Relaxed structures from a DFT study of CHCHCH adsorbed on Al/Rh-terminated RhAl(110)

They can include metastable forms and reference structures, such as a clean host or a free molecule. Learned potentials proposed many of the starting structures, and made any amorphous part.

A slab (Al32C3H3Rh32), relaxed in rev-vdW-DF2 with the first 32 atoms held:
70
Lattice="10.3569 0 0 -3.4523 9.7646 0 0 0 22.5" pbc="T T F"
Rh 0.863 1.221 6
Al 3.452 1.221 6
Rh 6.042 1.221 6
Al 8.631 1.221 6
Al 0 3.662 6
Rh 2.589 3.662 6
Al 5.178 3.662 6
Rh 7.768 3.662 6
Rh -0.863 6.103 6
Al 1.726 6.103 6
Rh 4.315 6.103 6
Al 6.905 6.103 6
Al -1.726 8.544 6
Rh 0.863 8.544 6
Al 3.452 8.544 6
Rh 6.042 8.544 6
Al 0 0 8.114
Rh 2.589 0 8.114
Al 5.178 0 8.114
Rh 7.768 0 8.114
Rh -0.863 2.441 8.114
Al 1.726 2.441 8.114
Rh 4.315 2.441 8.114
Al 6.905 2.441 8.114
Al -1.726 4.882 8.114
Rh 0.863 4.882 8.114
Al 3.452 4.882 8.114
Rh 6.042 4.882 8.114
Rh -2.589 7.324 8.114
Al 0 7.324 8.114
Rh 2.589 7.324 8.114
Al 5.179 7.324 8.114
Rh 0.863 1.22 10.185
Rh 6.041 1.22 10.192
Al -0.004 3.657 10.234
Rh 2.596 3.669 10.199
Al 5.178 3.663 10.24
Rh 7.757 3.675 10.19
Rh -0.864 6.103 10.181
Al 1.72 6.098 10.249
Rh 4.316 6.103 10.22
Al 6.91 6.108 10.25
Al -1.723 8.549 10.235
Rh 0.874 8.531 10.191
Al 3.453 8.541 10.242
Rh 6.035 8.537 10.2
Al 3.449 1.22 10.251
Al 8.634 1.221 10.251
Rh 0.84 4.86 12.24
Rh -2.566 7.345 12.242
Rh 2.577 0.002 12.254
Rh 7.745 0.007 12.254
Rh -0.85 2.439 12.253
Rh 4.337 2.436 12.255
Rh 6.056 4.825 12.289
Rh 2.572 7.373 12.287
Al -0.003 0.011 12.434
Al 5.136 0.023 12.415
Al 1.73 2.43 12.436
Al 6.948 2.418 12.415
Al 8.614 4.882 12.431
Al 0.016 7.323 12.428
Al 3.382 4.872 12.467
Al 5.25 7.333 12.47
C 4.882 4.945 14.023
C 3.761 7.214 14.017
C 4.296 6.066 14.648
H 5.153 4.142 14.713
H 3.463 8.002 14.713
H 4.253 6.047 15.75

A slab (Al32C3H3Rh32), relaxed in rev-vdW-DF2 with the first 32 atoms held:
70
Lattice="10.3569 0 0 -3.4523 9.7646 0 0 0 22.5" pbc="T T F"
Rh 0.863 1.221 6
Al 3.452 1.221 6
Rh 6.042 1.221 6
Al 8.631 1.221 6
Al 0 3.662 6
Rh 2.589 3.662 6
Al 5.178 3.662 6
Rh 7.768 3.662 6
Rh -0.863 6.103 6
Al 1.726 6.103 6
Rh 4.315 6.103 6
Al 6.905 6.103 6
Al -1.726 8.544 6
Rh 0.863 8.544 6
Al 3.452 8.544 6
Rh 6.042 8.544 6
Al 0 0 8.114
Rh 2.589 0 8.114
Al 5.178 0 8.114
Rh 7.768 0 8.114
Rh -0.863 2.441 8.114
Al 1.726 2.441 8.114
Rh 4.315 2.441 8.114
Al 6.905 2.441 8.114
Al -1.726 4.882 8.114
Rh 0.863 4.882 8.114
Al 3.452 4.882 8.114
Rh 6.042 4.882 8.114
Rh -2.589 7.324 8.114
Al 0 7.324 8.114
Rh 2.589 7.324 8.114
Al 5.179 7.324 8.114
Al 3.449 1.216 10.223
Rh 6.041 1.22 10.176
Rh 2.559 3.656 10.22
Al 5.165 3.67 10.225
Rh 7.765 3.664 10.186
Rh -0.862 6.104 10.176
Al 1.718 6.097 10.25
Rh 4.301 6.113 10.174
Al 6.892 6.113 10.225
Al -1.723 8.549 10.223
Rh 0.88 8.532 10.169
Al 3.455 8.554 10.25
Rh 6.037 8.574 10.22
Rh 0.842 1.235 10.26
Al 8.635 1.23 10.265
Al -0.007 3.654 10.265
Rh 4.311 2.452 12.223
Rh 5.998 4.913 12.235
Rh 7.756 7.324 12.223
Rh -0.82 9.734 12.212
Rh 7.699 0.069 12.275
Rh 0.775 4.923 12.276
Rh 2.589 7.323 12.253
Al 5.166 0.006 12.417
Al 6.795 2.503 12.424
Rh 9.28 2.592 12.383
Al 3.436 4.883 12.394
Al 8.536 4.965 12.424
Al -0.01 7.333 12.418
Al 5.172 7.339 12.394
Al 1.822 2.351 12.543
Al -3.335 9.704 12.544
C 9.481 0.921 13.95
C 0.566 2.962 13.947
H 8.622 0.476 14.489
C -0.494 2.182 14.498
H 0.7 3.921 14.484
H 9.298 2.582 15.352

A slab (Al32C3H3Rh32), relaxed in rev-vdW-DF2 with the first 32 atoms held:
70
Lattice="10.3569 0 0 -3.4523 9.7646 0 0 0 22.5" pbc="T T F"
Rh 0.863 1.221 6
Al 3.452 1.221 6
Rh 6.042 1.221 6
Al 8.631 1.221 6
Al 0 3.662 6
Rh 2.589 3.662 6
Al 5.178 3.662 6
Rh 7.768 3.662 6
Rh -0.863 6.103 6
Al 1.726 6.103 6
Rh 4.315 6.103 6
Al 6.905 6.103 6
Al -1.726 8.544 6
Rh 0.863 8.544 6
Al 3.452 8.544 6
Rh 6.042 8.544 6
Al 0 0 8.114
Rh 2.589 0 8.114
Al 5.178 0 8.114
Rh 7.768 0 8.114
Rh -0.863 2.441 8.114
Al 1.726 2.441 8.114
Rh 4.315 2.441 8.114
Al 6.905 2.441 8.114
Al -1.726 4.882 8.114
Rh 0.863 4.882 8.114
Al 3.452 4.882 8.114
Rh 6.042 4.882 8.114
Rh -2.589 7.324 8.114
Al 0 7.324 8.114
Rh 2.589 7.324 8.114
Al 5.179 7.324 8.114
Rh 0.835 1.24 10.223
Al 3.458 1.219 10.23
Rh 6.057 1.212 10.208
Rh 7.789 3.634 10.242
Rh 2.58 3.665 10.181
Al 5.182 3.658 10.241
Rh -0.843 6.092 10.176
Rh 4.3 6.114 10.167
Al 6.908 6.103 10.219
Al -1.71 8.535 10.236
Rh 0.874 8.539 10.184
Al 3.444 8.536 10.229
Rh 6.037 8.547 10.185
Al 8.617 1.224 10.266
Al 0.006 3.657 10.265
Al 1.729 6.103 10.253
Rh 4.291 2.447 12.233
Rh 6.003 4.945 12.207
Rh -2.57 7.286 12.23
Rh -0.819 9.761 12.237
Rh 7.797 0.037 12.32
Rh 0.866 4.874 12.266
Rh 2.605 7.342 12.252
Rh -0.813 2.362 12.418
Al 1.755 2.428 12.444
Al 3.451 4.895 12.406
Al 8.632 4.875 12.357
Al 0.011 7.332 12.433
Al 5.192 7.353 12.43
Al -3.334 9.662 12.366
Al 5.214 0.031 12.46
Al 6.776 2.481 12.62
C 8.993 0.624 13.915
C 8.078 2.913 14.073
C 8.958 1.911 14.543
H 6.236 9.707 14.457
H 8.121 3.861 14.631
H -0.723 2.107 15.386

A slab (Al32C3H3Rh32), relaxed in rev-vdW-DF2 with the first 32 atoms held:
70
Lattice="10.3569 0 0 -3.4523 9.7646 0 0 0 22.5" pbc="T T F"
Rh 0.863 1.221 6
Al 3.452 1.221 6
Rh 6.042 1.221 6
Al 8.631 1.221 6
Al 0 3.662 6
Rh 2.589 3.662 6
Al 5.178 3.662 6
Rh 7.768 3.662 6
Rh -0.863 6.103 6
Al 1.726 6.103 6
Rh 4.315 6.103 6
Al 6.905 6.103 6
Al -1.726 8.544 6
Rh 0.863 8.544 6
Al 3.452 8.544 6
Rh 6.042 8.544 6
Al 0 0 8.114
Rh 2.589 0 8.114
Al 5.178 0 8.114
Rh 7.768 0 8.114
Rh -0.863 2.441 8.114
Al 1.726 2.441 8.114
Rh 4.315 2.441 8.114
Al 6.905 2.441 8.114
Al -1.726 4.882 8.114
Rh 0.863 4.882 8.114
Al 3.452 4.882 8.114
Rh 6.042 4.882 8.114
Rh -2.589 7.324 8.114
Al 0 7.324 8.114
Rh 2.589 7.324 8.114
Al 5.179 7.324 8.114
Rh 0.879 1.199 10.197
Rh 6.018 1.227 10.201
Al 8.632 1.218 10.238
Al 0.008 3.656 10.246
Rh 2.615 3.654 10.197
Al 5.187 3.675 10.248
Rh 7.768 3.665 10.179
Rh -0.866 6.101 10.179
Al 1.729 6.102 10.238
Rh 4.324 6.101 10.185
Al 6.907 6.101 10.247
Al -1.735 8.532 10.248
Al 3.452 8.545 10.248
Rh 6.046 8.537 10.186
Rh 0.849 8.564 10.201
Al 3.447 1.224 10.269
Rh 7.779 0.002 12.24
Rh 9.486 2.436 12.245
Rh 0.865 4.891 12.245
Rh 2.592 7.312 12.24
Rh 2.564 0.031 12.33
Rh 4.278 2.454 12.33
Rh 6.051 4.88 12.254
Rh -2.584 7.316 12.254
Al 6.92 2.432 12.381
Al 1.697 2.462 12.444
Al -1.718 4.877 12.432
Al 0.014 7.312 12.381
Al 5.178 7.324 12.426
Al -0.002 0.004 12.454
Al 3.448 4.883 12.454
Al 1.772 9.732 12.546
C 4.879 1.736 14.132
C -0.011 9.469 14.132
C 4.386 0.56 14.74
H 5.613 2.27 14.752
H -0.269 8.598 14.752
H 4.775 0.286 15.731

A slab (Al32C3H3Rh32), relaxed in rev-vdW-DF2 with the first 32 atoms held:
70
Lattice="10.3569 0 0 -3.4523 9.7646 0 0 0 22.5" pbc="T T F"
Rh 0.863 1.221 6
Al 3.452 1.221 6
Rh 6.042 1.221 6
Al 8.631 1.221 6
Al 0 3.662 6
Rh 2.589 3.662 6
Al 5.178 3.662 6
Rh 7.768 3.662 6
Rh -0.863 6.103 6
Al 1.726 6.103 6
Rh 4.315 6.103 6
Al 6.905 6.103 6
Al -1.726 8.544 6
Rh 0.863 8.544 6
Al 3.452 8.544 6
Rh 6.042 8.544 6
Al 0 0 8.114
Rh 2.589 0 8.114
Al 5.178 0 8.114
Rh 7.768 0 8.114
Rh -0.863 2.441 8.114
Al 1.726 2.441 8.114
Rh 4.315 2.441 8.114
Al 6.905 2.441 8.114
Al -1.726 4.882 8.114
Rh 0.863 4.882 8.114
Al 3.452 4.882 8.114
Rh 6.042 4.882 8.114
Rh -2.589 7.324 8.114
Al 0 7.324 8.114
Rh 2.589 7.324 8.114
Al 5.179 7.324 8.114
Rh 0.874 1.214 10.185
Al 3.458 1.214 10.244
Rh 6.046 1.227 10.194
Rh 2.609 3.638 10.204
Rh 7.763 3.656 10.197
Rh -0.865 6.1 10.187
Al 1.719 6.099 10.246
Rh 4.306 6.111 10.185
Al -1.727 8.536 10.246
Rh 0.863 8.544 10.182
Al 3.445 8.547 10.244
Rh 6.013 8.555 10.204
Al 8.643 1.224 10.251
Al 0.002 3.657 10.256
Al 5.178 3.675 10.251
Al 6.899 6.104 10.256
Rh 2.612 0.001 12.252
Rh 7.788 0.038 12.332
Rh -0.826 2.417 12.27
Rh 4.345 2.473 12.332
Rh 0.853 4.879 12.258
Rh 6.007 4.911 12.269
Rh 2.582 7.345 12.252
Rh 7.769 7.313 12.258
Al 5.186 0.01 12.392
Al 6.966 2.529 12.414
Al 3.416 4.919 12.385
Al -0.007 7.314 12.426
Al -3.405 9.742 12.385
Al 1.748 2.45 12.461
Al 8.63 4.881 12.454
Al 5.179 7.348 12.461
C 7.538 1.132 14.065
C 5.457 2.593 14.067
H 8.364 0.891 14.739
C 6.585 1.987 14.666
H 4.951 3.289 14.743
H 6.816 2.314 15.69
